Relaxed structures from a DFT study of these cases:
- an O vacancy with added N near the interface of amorphous Al2O3 on amorphous InGaZnO4
- an O vacancy near the interface of amorphous Al2O3 on amorphous InGaZnO4

They can include metastable forms and reference structures, such as a clean host or a free molecule. Learned potentials proposed many of the starting structures, and made any amorphous part.

A periodic cell (Al52Ga20In20NO157Zn20, net moment 1 μB), relaxed in HSE06:
270
Lattice="11 0 0 0 11 0 0 0 25.6374" pbc="T T T"
O 7.579 9.464 0.218
O 0.263 9.906 0.229
Ga 8.303 3.755 0.305
In 2.585 3.952 0.487
O 5.699 7.194 0.636
Zn 6.914 0.227 0.653
Zn 3.542 0.547 0.668
In 9.408 9.071 1.046
Ga 5.687 5.311 1.067
O 8.981 5.328 1.079
In 10.955 6.132 1.148
In 3.578 7.52 1.057
O 1.391 7.708 1.109
O 5.841 3.223 1.171
O 3.836 5.399 1.279
O 3.058 2.211 1.634
O 9.083 2.684 1.611
Zn 10.992 2.883 1.616
O 3.341 9.808 1.577
O 0.39 0.954 1.723
Zn 1.464 9.64 1.819
O 0.921 4.471 2.181
O 5.814 0.285 2.321
O 9.66 7.531 2.517
O 8.809 10.56 2.479
Ga 5.818 2.106 2.566
O 6.38 5.566 2.854
Zn 8.443 5.798 2.934
Ga 10.374 0.285 3.083
O 4.295 7.7 3.066
Ga 2.851 2.018 3.433
Zn 8.859 2.855 3.519
O 0.415 9.718 3.486
In 4.275 9.875 3.459
O 1.072 6.712 3.701
O 7.171 2.048 3.814
O 4.607 2.661 3.878
Ga 10.752 7.97 3.946
Zn 5.003 4.671 3.98
Ga 1.357 4.868 3.963
O 2.908 0.343 4.119
In 7.384 10.904 4.127
O 9.305 4.548 4.261
Zn 2.889 7.111 4.263
In 6.015 7.327 4.283
O 1.647 3.002 4.363
O 6.032 9.382 4.398
O 10.121 1.45 4.481
O 3.217 5.175 4.561
O 7.894 6.901 5.002
Zn 1.616 10.174 5.03
O 2.976 8.825 5.124
Ga 5.702 2.4 5.506
O 6.173 4.202 5.527
O 8.751 10.071 5.499
Zn 0.133 2.958 5.673
O 10.627 8.112 5.738
O 6.566 0.867 5.932
O 0.862 4.911 5.882
In 8.246 5.007 5.952
O 5.055 6.838 6.117
In 2.791 4.036 6.371
In 9.775 0.537 6.485
O 4.138 2.322 6.584
In 8.654 8.229 6.564
Zn 0.282 6.544 6.716
O 0.827 10.738 6.723
In 3.871 8.296 6.932
O 9.736 2.596 7.032
Zn 2.743 0.94 7.116
O 1.496 2.537 7.187
O 4.152 10.393 7.294
Zn 5.635 5.396 7.38
O 9.395 6.31 7.361
O 1.732 7.7 7.611
In 6.374 10.818 7.666
O 7.438 4.435 7.783
O 7.059 8.813 7.799
Ga 0.824 9.315 7.923
O 3.989 4.497 7.999
O 8.442 0.421 8.145
In 8.097 2.559 8.506
O 6.088 1.895 8.646
Ga 4.417 2.721 8.557
O 10.138 9.065 8.653
In 0.252 3.018 8.814
Zn 8.571 5.511 9.006
O 4.201 8.328 9.025
O 3.341 1.169 9.115
Ga 3.892 10.223 9.188
O 5.915 6.113 9.268
O 1.981 9.771 9.353
O 10.978 1.093 9.552
O 9.45 3.794 9.63
Zn 2.251 7.596 9.577
In 6.3 8.138 9.636
O 5.709 10.383 9.775
O 1.668 3.901 10.019
In 9.376 10.923 9.978
Zn 1.678 0.513 10.153
O 8.329 7.059 10.212
Ga 9.988 7.91 10.151
O 4.514 3.444 10.368
Ga 4.697 5.301 10.363
O 0.484 6.925 10.397
Zn 6.151 1.241 10.541
O 8.104 1.503 10.581
O 3.215 6.434 10.766
Ga 2.869 3.029 11.191
O 9.742 9.376 11.311
In 1.188 5.326 11.608
O 2.184 1.424 11.726
In 9.2 2.841 11.738
Zn 7.545 6.266 11.949
O 5.903 8.48 11.935
O 3.395 9.374 11.866
O 5.443 5.943 12.018
Ga 4.223 7.529 11.978
O 5.271 1.22 12.217
O 10.952 3.69 12.266
O 8.145 4.53 12.39
Zn 5.024 10.332 12.406
O 2.843 4.269 12.516
O 10.14 1.091 12.803
Ga 0.961 1.277 13.081
Ga 9.793 8.94 13.11
O 8.31 7.739 13.206
Zn 4.35 4.92 13.437
O 0.55 8.292 13.43
Ga 2.3 9.126 13.354
O 3.28 7.365 13.524
Ga 5.922 2.066 13.682
O 0.597 5.616 13.653
O 7.786 2.195 13.77
Ga 6.69 8.392 13.752
O 1.555 10.763 13.945
O 5.899 3.886 13.987
Al 7.766 4.07 14.049
Al 0.059 4 14.051
O 6.26 10.134 14.067
O 1.02 2.549 14.355
O 9.486 9.94 14.6
Al 0.652 6.991 14.65
In 9.303 1.078 14.789
O 9.448 3.815 14.845
O 7.488 5.578 15.051
O 3.121 9.233 15.133
O 5.753 7.58 15.225
Al 3.65 7.504 15.34
N 5.321 1.468 15.398
O 4.124 5.695 15.36
O 10.208 7.243 15.609
Al 1.96 10.443 15.689
Al 6.218 10.863 15.668
Al 5.837 5.68 15.812
O 1.974 6.785 15.751
O 3.047 3.426 15.877
Al 1.399 2.532 16.109
O 0.655 4.278 16.138
Al 2.432 5.068 16.108
Al 8.653 6.492 16.065
Al 9.836 8.977 16.056
O 7.831 0.32 16.224
O 2.263 1.013 16.334
O 8.198 8.245 16.38
O 0.467 9.67 16.392
O 10.53 1.878 16.462
Al 4.552 2.811 16.498
Al 9.831 3.583 16.669
O 5.747 4.112 16.791
O 5.546 9.714 16.805
Al 6.521 8.19 16.948
O 8.071 2.813 17.243
O 8.938 5.147 17.208
O 3.958 7.658 17.305
O 6.664 6.377 17.372
Al 7.289 4.334 17.624
O 2.728 10.164 17.706
Al 7.884 1.16 17.781
Al 4.191 9.305 17.849
O 2.515 5.223 17.877
O 4.256 1.989 18.01
O 1.522 2.58 18.083
Al 0.98 9.581 18.104
Al 2.621 1.06 18.18
Al 2.734 6.882 18.352
O 10.308 3.514 18.511
Al 1.139 4.311 18.637
O 1.372 7.947 18.581
O 10.193 9.095 18.586
O 6.468 0.538 18.651
Al 10.876 1.796 18.657
O 6.734 8.482 18.729
O 0.865 0.21 18.84
O 9.315 0.816 18.756
O 0.111 5.75 18.909
Al 9.454 5.047 19.222
Al 7.204 6.774 19.159
O 7.464 4.739 19.339
O 8.939 6.83 19.343
Al 10.688 7.438 19.291
Al 5.106 1.506 19.505
O 4.548 9.343 19.634
Al 9.477 10.31 19.661
Al 6.374 9.965 19.795
O 3.32 0.863 19.92
O 3.468 6.74 19.958
O 1.871 4.249 20.348
O 5.952 6.381 20.363
O 0.443 1.917 20.459
O 5.988 2.799 20.473
O 7.987 10.176 20.506
Al 0.971 0.202 20.726
Al 4.853 7.762 20.742
Al 6.154 4.618 20.797
O 5.568 0.348 20.892
O 2.043 9.745 20.852
O 9.766 4.704 20.952
O 0.096 7.472 21.017
Al 3.739 10.437 20.961
Al 2.95 5.473 21.06
O 10.433 10.387 21.093
Al 1.299 3.004 21.476
O 6.202 8.782 21.456
O 4.373 4.567 21.642
Al 6.601 1.658 21.824
Al 0.057 5.776 21.812
Al 1.651 8.169 21.774
O 3.619 8.27 21.999
Al 7.59 9.62 22.132
O 1.829 6.288 22.152
O 8.261 2.345 22.255
O 7.184 4.852 22.311
Al 8.868 4.199 22.397
O 0.997 0.465 22.538
O 2.686 2.456 22.505
O 0.445 3.985 22.637
O 3.858 10.931 22.761
Al 4.143 3.359 22.915
Al 10.603 10.242 22.873
O 6.994 0.105 23.007
O 9.055 9.075 22.986
O 5.604 2.383 23.131
O 9.787 5.936 23.091
Al 2.463 0.854 23.307
O 0.757 8.855 23.274
O 5.035 6.464 23.591
Al 4.149 7.929 23.625
Al 6.576 5.763 23.711
Al 5.349 10.845 23.724
Al 9.283 7.462 23.755
Al 8.699 1.725 23.869
O 9.989 0.529 24.18
O 9.313 3.543 24.201
O 7.584 7.164 24.184
O 5.368 9.139 24.239
Al 0.099 3.927 24.326
O 4.063 3.476 24.68
O 2.832 8.056 24.755
O 2.137 0.531 24.963
Al 5.714 2.644 25.022
Al 1.042 8.394 25.006
O 6.692 4.617 25.103
O 5.193 0.811 25.219
O 7.502 1.959 25.177
O 1 5.124 25.22
O 10.267 7.66 25.222
Al 6.558 8.221 25.182
O 0.569 2.563 25.329
Al 0.43 0.738 25.492

A periodic cell (Al52Ga20In20NO157Zn20, charge -1), relaxed in HSE06:
270
Lattice="11 0 0 0 11 0 0 0 25.6374" pbc="T T T"
O 7.594 9.46 0.246
O 0.27 9.901 0.247
Ga 8.3 3.732 0.312
In 2.595 3.945 0.5
Zn 6.863 0.211 0.607
O 5.716 7.184 0.636
Zn 3.591 0.522 0.683
Ga 5.704 5.304 1.082
O 8.999 5.307 1.063
In 10.968 6.118 1.136
In 3.596 7.516 1.067
O 1.401 7.691 1.102
In 9.421 9.065 1.093
O 5.876 3.219 1.18
O 3.85 5.397 1.289
O 3.081 2.203 1.623
O 9.074 2.667 1.624
Zn 10.982 2.868 1.631
O 3.358 9.755 1.558
O 0.402 0.944 1.745
Zn 1.488 9.621 1.822
O 5.67 0.293 2.18
O 0.93 4.452 2.178
O 9.707 7.489 2.527
Ga 5.835 2.064 2.556
O 8.875 10.491 2.599
O 6.421 5.561 2.863
Zn 8.476 5.747 2.925
Ga 10.441 0.268 3.146
O 4.381 7.7 3.073
Ga 2.905 1.993 3.422
In 4.371 9.877 3.411
Zn 8.864 2.789 3.547
O 0.477 9.686 3.502
O 1.166 6.694 3.685
O 7.185 1.924 3.801
O 4.654 2.639 3.884
Ga 10.824 7.923 3.944
Zn 5.067 4.654 4.01
Ga 1.406 4.845 3.951
O 2.968 0.307 4.083
O 1.699 2.969 4.35
O 9.292 4.503 4.254
Zn 2.981 7.091 4.281
In 6.103 7.346 4.303
O 6.151 9.412 4.34
In 7.571 10.883 4.324
O 10.13 1.434 4.521
O 3.265 5.146 4.552
Zn 1.704 10.126 5.017
O 7.959 6.913 5.061
O 3.082 8.804 5.137
Ga 5.742 2.348 5.522
O 6.236 4.142 5.526
Zn 0.138 2.866 5.641
O 10.714 8.05 5.728
O 8.887 10.097 5.733
O 0.872 4.849 5.841
O 6.671 0.876 6.036
In 8.28 4.997 5.965
O 5.117 6.801 6.107
In 2.807 3.969 6.327
O 4.156 2.263 6.56
Zn 0.354 6.482 6.708
In 8.782 8.202 6.684
O 0.966 10.681 6.736
In 9.916 0.473 6.851
In 3.967 8.27 6.953
Zn 2.78 0.875 7.109
O 9.755 2.568 7.088
O 1.509 2.495 7.166
O 4.23 10.356 7.326
Zn 5.66 5.372 7.402
O 9.475 6.225 7.366
O 1.845 7.609 7.591
O 7.459 4.435 7.803
O 7.076 8.768 7.811
In 6.466 10.8 7.768
Ga 0.917 9.211 7.883
O 3.998 4.459 7.951
O 8.477 0.394 8.408
In 8.089 2.559 8.548
Ga 4.413 2.701 8.537
O 10.206 8.878 8.465
O 6.08 1.895 8.656
In 0.271 3.029 8.789
Zn 8.608 5.505 9.017
O 3.354 1.143 9.095
O 4.242 8.295 9.059
Ga 3.929 10.187 9.214
O 10.99 1.005 9.311
O 5.917 6.089 9.289
O 2.012 9.717 9.349
O 9.492 3.812 9.648
Zn 2.28 7.547 9.577
In 6.334 8.125 9.661
O 5.725 10.382 9.822
Zn 1.676 0.506 10.05
O 1.659 3.899 10.027
Ga 10.009 7.927 10.068
O 8.346 7.07 10.189
In 9.439 0.209 10.42
O 4.498 3.434 10.356
Ga 4.708 5.287 10.391
O 0.492 6.921 10.392
Zn 6.081 1.301 10.571
O 8.001 1.713 10.639
O 3.216 6.408 10.796
Ga 2.867 3.017 11.192
O 9.765 9.352 11.262
O 2.15 1.405 11.648
In 1.191 5.327 11.624
In 9.155 3.008 11.757
Zn 7.518 6.359 11.949
O 3.445 9.377 11.878
O 5.433 5.924 12.038
Ga 4.245 7.523 11.996
O 5.942 8.438 11.956
O 5.284 1.24 12.261
O 10.961 3.683 12.31
O 10.145 0.996 12.391
O 8.166 4.669 12.443
O 2.829 4.227 12.543
Zn 5.041 10.362 12.488
Ga 0.903 1.244 12.974
Ga 9.817 8.93 13.068
O 8.332 7.768 13.224
Ga 2.306 9.123 13.333
Zn 4.361 4.863 13.448
O 0.556 8.283 13.416
O 3.267 7.37 13.522
O 7.877 2.226 13.708
O 0.593 5.62 13.653
Ga 5.928 2.031 13.797
Ga 6.707 8.399 13.794
O 1.516 10.757 13.885
O 5.936 3.885 13.972
Al 0.049 4.01 14.107
Al 7.751 4.118 14.065
O 6.304 10.133 14.085
O 0.812 2.409 14.351
O 9.528 10.008 14.525
Al 0.648 6.995 14.651
In 9.247 1.102 14.836
O 9.415 3.872 14.877
O 7.46 5.617 15.072
O 3.068 9.23 15.13
O 5.725 7.592 15.237
O 4.107 5.693 15.35
Al 3.63 7.507 15.338
N 5.29 1.436 15.398
O 10.192 7.272 15.588
Al 1.911 10.457 15.637
Al 6.165 10.934 15.68
O 3.022 3.396 15.844
Al 5.811 5.697 15.84
O 1.961 6.773 15.755
O 0.648 4.263 16.041
Al 9.803 9.02 15.997
Al 1.37 2.522 16.084
Al 2.443 5.046 16.091
Al 8.644 6.51 16.066
O 7.866 0.244 16.259
O 2.167 0.995 16.346
O 8.185 8.27 16.347
Al 4.576 2.729 16.42
O 0.428 9.688 16.38
O 10.472 1.891 16.496
Al 9.78 3.592 16.684
O 5.705 4.139 16.808
O 5.532 9.724 16.814
Al 6.516 8.226 16.948
O 8.049 2.825 17.244
O 8.917 5.17 17.222
O 3.93 7.667 17.298
O 6.65 6.413 17.387
Al 7.25 4.34 17.628
O 2.706 10.175 17.731
Al 7.862 1.161 17.77
Al 4.169 9.319 17.835
O 2.478 5.22 17.863
O 4.219 1.996 17.998
O 1.49 2.597 18.072
Al 0.956 9.597 18.092
Al 2.599 1.071 18.163
Al 2.703 6.885 18.332
O 10.294 3.538 18.51
O 1.347 7.956 18.566
O 10.184 9.114 18.618
O 6.45 0.554 18.655
Al 10.851 1.809 18.651
Al 1.131 4.313 18.665
O 6.741 8.508 18.734
O 0.832 0.221 18.845
O 9.285 0.848 18.779
O 0.105 5.76 18.931
Al 9.438 5.065 19.224
Al 7.194 6.798 19.157
O 7.451 4.754 19.342
Al 10.678 7.458 19.299
O 8.929 6.845 19.354
Al 5.08 1.531 19.484
O 4.537 9.355 19.631
Al 9.47 10.338 19.671
Al 6.363 9.99 19.786
O 3.283 0.888 19.926
O 3.449 6.748 19.94
O 1.875 4.248 20.358
O 5.941 6.401 20.363
O 0.434 1.934 20.46
O 5.974 2.817 20.461
O 7.975 10.193 20.508
Al 0.967 0.216 20.723
Al 4.837 7.779 20.73
Al 6.148 4.635 20.792
O 5.544 0.371 20.886
O 2.036 9.751 20.858
Al 3.725 10.463 20.943
O 9.757 4.713 20.954
O 0.089 7.485 21.027
Al 2.945 5.487 21.056
O 10.422 10.413 21.108
Al 1.302 3.001 21.486
O 6.184 8.8 21.463
O 4.367 4.586 21.642
Al 6.591 1.676 21.808
Al 0.048 5.783 21.811
Al 1.648 8.175 21.779
O 3.608 8.247 22.003
Al 7.587 9.623 22.126
O 8.259 2.348 22.248
O 1.817 6.287 22.152
O 7.185 4.862 22.308
Al 8.866 4.197 22.398
O 1.002 0.48 22.542
O 2.691 2.465 22.523
O 0.435 3.979 22.639
O 3.847 10.922 22.75
Al 4.144 3.38 22.918
Al 10.604 10.252 22.879
O 6.989 0.112 22.995
O 9.049 9.079 22.987
O 5.615 2.42 23.117
O 9.788 5.942 23.098
Al 2.468 0.856 23.32
O 0.756 8.864 23.283
O 5.04 6.457 23.604
Al 4.155 7.921 23.627
Al 6.583 5.763 23.717
Al 5.344 10.831 23.692
Al 9.287 7.469 23.762
Al 8.7 1.719 23.861
O 9.99 0.525 24.185
O 9.312 3.534 24.199
O 7.59 7.165 24.191
O 5.377 9.136 24.244
Al 0.1 3.91 24.33
O 4.072 3.491 24.684
O 2.837 8.049 24.755
O 2.152 0.525 24.979
Al 5.721 2.656 25.011
Al 1.048 8.393 25.011
O 6.698 4.609 25.101
O 5.184 0.825 25.158
O 7.503 1.95 25.169
O 1.013 5.106 25.215
O 10.267 7.665 25.232
Al 6.571 8.221 25.191
O 0.56 2.55 25.341
Al 0.445 0.728 25.512

A periodic cell (Al52Ga20In20O158Zn20), relaxed in r2SCAN:
270
Lattice="11 0 0 0 11 0 0 0 25.6374" pbc="T T T"
O 7.636 9.491 0.217
O 0.349 9.92 0.207
Ga 8.308 3.808 0.368
In 2.589 3.964 0.506
O 5.707 7.14 0.579
Zn 3.597 0.561 0.747
Zn 7.161 0.297 0.844
Ga 5.705 5.29 1.119
O 8.969 5.388 1.099
In 3.605 7.522 1.096
O 1.437 7.731 1.12
In 9.48 9.108 1.066
O 5.882 3.26 1.187
In 10.978 6.164 1.217
O 3.852 5.399 1.307
O 3.114 2.233 1.645
O 9.105 2.697 1.622
O 3.378 9.797 1.573
O 0.413 0.977 1.747
Zn 0.006 2.901 1.675
Zn 1.501 9.647 1.861
O 0.962 4.481 2.153
O 5.838 0.297 2.353
O 8.773 10.677 2.396
O 9.663 7.574 2.537
Ga 5.795 2.127 2.582
O 6.412 5.565 2.873
Zn 8.459 5.855 2.993
Ga 10.359 0.325 3.103
O 4.34 7.701 3.085
Ga 2.856 2.046 3.442
Zn 8.853 2.89 3.539
O 0.379 9.739 3.469
In 4.301 9.883 3.491
O 1.046 6.728 3.655
O 7.161 2.101 3.823
O 4.6 2.708 3.886
Zn 5.007 4.722 4.013
Ga 1.328 4.884 3.959
Ga 10.737 7.991 4.001
O 2.905 0.358 4.103
O 9.388 4.567 4.245
Zn 2.878 7.129 4.242
In 7.403 10.935 4.184
O 1.604 3.01 4.313
In 6.065 7.337 4.34
O 10.074 1.471 4.499
O 3.199 5.203 4.537
O 6.047 9.4 4.472
O 7.98 6.907 4.996
Zn 1.601 10.208 5.008
O 2.957 8.842 5.097
Ga 5.729 2.426 5.496
O 6.187 4.23 5.544
O 8.798 10.07 5.512
Zn 0.084 2.953 5.605
O 10.709 8.141 5.801
O 0.832 4.906 5.859
O 6.59 0.895 5.95
In 8.293 4.984 5.966
O 5.069 6.814 6.146
In 2.775 4.073 6.351
O 4.112 2.334 6.528
In 9.771 0.547 6.585
In 8.7 8.251 6.649
O 0.836 10.75 6.705
Zn 0.293 6.507 6.75
In 3.854 8.285 6.917
Zn 2.691 0.929 7.042
O 9.673 2.677 7.01
O 1.472 2.533 7.106
O 4.123 10.421 7.293
Zn 5.635 5.393 7.405
O 9.416 6.281 7.375
O 1.764 7.621 7.599
In 6.338 10.836 7.693
O 7.407 4.477 7.819
O 7.001 8.821 7.81
Ga 0.77 9.223 7.795
O 3.956 4.512 8.026
O 8.394 0.429 8.24
Ga 4.387 2.711 8.447
In 8.052 2.595 8.499
O 6.043 1.879 8.565
O 10.103 8.918 8.555
In 0.217 3.072 8.691
Zn 8.532 5.578 9.005
O 4.159 8.313 9.03
O 3.249 1.255 9.116
O 1.898 9.774 9.244
Ga 3.787 10.225 9.158
O 10.844 1.136 9.407
O 5.93 6.06 9.357
O 9.478 3.902 9.627
Zn 2.246 7.599 9.572
In 6.268 8.11 9.621
O 5.533 10.476 9.9
Zn 1.512 0.515 9.977
O 1.6 3.722 10.098
Ga 10.022 7.911 10.145
In 9.252 0.101 10.188
O 4.623 3.347 10.326
O 8.357 7.025 10.323
Ga 4.714 5.211 10.401
Zn 6.024 1.508 10.536
O 0.558 6.976 10.516
O 7.971 1.749 10.629
O 3.171 6.301 10.759
Ga 2.965 2.794 11.049
O 9.765 9.408 11.315
O 2.174 1.233 11.641
In 9.237 3.155 11.616
In 1.328 5.228 11.596
O 3.193 9.249 11.604
O 5.725 8.406 11.791
Zn 4.87 10.3 11.876
Zn 7.583 6.168 11.989
Ga 4.094 7.423 11.977
O 5.052 1.203 12.173
O 5.325 5.864 12.156
O 10.162 1.292 12.433
O 2.908 3.995 12.426
O 7.733 4.343 12.491
O 10.622 4.407 12.507
Ga 0.971 1.281 12.971
Ga 1.988 9.076 12.963
Ga 9.633 8.934 13.093
O 8.173 7.765 13.208
Zn 4.322 4.733 13.423
O 0.352 8.17 13.393
O 3.03 7.55 13.502
Ga 6.501 8.396 13.524
Ga 5.848 1.56 13.738
O 6.003 10.154 13.847
O 1.459 10.641 13.843
O 7.581 1.986 13.977
O 1.394 5.311 14.122
Al 7.482 3.875 14.175
O 0.665 2.493 14.301
Al 10.852 4.326 14.303
O 5.554 3.427 14.358
O 9.482 10.187 14.444
In 9.501 1.351 14.504
Al 0.655 6.863 14.551
O 9.222 3.6 14.876
O 10.107 6.122 14.87
O 7.219 5.515 15.027
O 5.495 7.726 14.954
O 4.832 0.909 15.218
O 3.379 9.432 15.225
O 4.07 5.706 15.284
Al 3.552 7.551 15.279
Al 5.02 10.101 15.291
Al 1.888 10.375 15.585
O 2.889 3.445 15.731
Al 2.256 5.14 15.818
Al 8.66 6.284 15.836
O 1.853 7.053 15.82
Al 4.622 3.351 15.936
Al 1.284 2.498 16.038
Al 5.761 6.111 15.983
Al 9.638 9.594 16.113
O 2.129 0.949 16.227
O 0.413 4.144 16.202
O 8.696 8.063 16.218
O 0.415 9.666 16.391
O 5.013 1.673 16.462
O 10.401 1.719 16.471
Al 9.689 3.414 16.711
O 5.627 9.637 16.866
O 8.237 10.424 16.86
O 5.653 4.421 16.951
O 8.751 4.996 17.132
Al 7.242 8.808 17.127
O 7.921 2.548 17.182
O 3.933 7.573 17.23
O 6.73 6.909 17.301
Al 7.237 4.098 17.641
O 2.418 5.198 17.663
O 2.754 10.08 17.71
Al 7.956 0.903 17.825
Al 4.235 9.173 17.881
Al 2.464 0.943 18.009
O 1.432 2.528 17.988
Al 0.97 9.517 18.125
Al 2.714 6.802 18.262
O 10.184 3.412 18.529
Al 1.104 4.282 18.487
O 1.384 7.889 18.611
Al 10.86 1.754 18.746
O 10.233 9.087 18.738
O 6.517 0.476 18.754
O 0.052 5.681 18.808
O 0.936 0.179 18.867
O 9.344 0.787 18.928
O 7.221 8.734 18.899
O 3.707 1.449 19.07
Al 7.269 6.912 19.052
O 7.476 4.582 19.313
Al 9.417 4.958 19.25
Al 10.688 7.373 19.278
O 8.956 6.735 19.364
Al 5.299 1.434 19.615
O 4.67 9.153 19.621
Al 9.413 10.25 19.807
O 3.52 6.665 19.88
Al 6.414 9.968 19.94
O 6.061 6.367 20.242
O 1.861 4.241 20.254
O 0.512 1.878 20.493
O 6.151 2.683 20.565
Al 4.924 7.63 20.726
Al 0.965 0.161 20.798
Al 6.249 4.58 20.758
O 7.959 10.412 20.766
O 5.329 0.211 20.923
O 2.173 9.824 20.859
O 9.829 4.644 20.973
Al 2.988 5.412 20.976
O 0.127 7.414 21.004
O 10.479 10.302 21.17
Al 3.909 10.062 21.28
Al 1.367 3.017 21.452
O 4.433 4.504 21.529
O 6.245 8.744 21.494
Al 0.12 5.736 21.824
Al 1.64 8.139 21.771
Al 6.727 1.649 21.991
O 3.708 8.312 21.973
O 1.926 6.286 22.101
O 7.239 4.855 22.283
Al 7.576 9.615 22.29
O 8.362 2.332 22.357
O 2.783 2.396 22.409
Al 8.915 4.206 22.436
O 1.035 0.439 22.596
O 0.578 4.005 22.658
Al 4.195 3.366 22.897
O 3.879 10.845 22.939
Al 10.631 10.234 22.967
O 6.91 0.1 23.072
O 9.837 5.932 23.087
O 9.08 9.078 23.071
O 5.669 2.435 23.174
O 0.803 8.823 23.267
Al 2.506 0.864 23.354
O 5.067 6.424 23.379
Al 4.212 7.882 23.641
Al 6.603 5.75 23.696
Al 9.319 7.437 23.799
Al 5.358 10.819 23.923
Al 8.838 1.812 23.995
O 10.049 0.545 24.248
O 9.387 3.602 24.234
O 7.608 7.148 24.19
O 5.428 9.079 24.273
Al 0.169 3.987 24.354
O 4.061 3.501 24.656
O 2.876 8.009 24.729
O 2.2 0.599 25.015
Al 1.097 8.371 25.024
Al 5.746 2.676 25.055
O 6.704 4.596 25.068
O 7.563 1.974 25.222
O 1.037 5.216 25.217
O 10.316 7.662 25.237
Al 6.637 8.214 25.249
O 5.232 0.869 25.313
O 0.618 2.611 25.353
Al 0.501 0.769 25.548
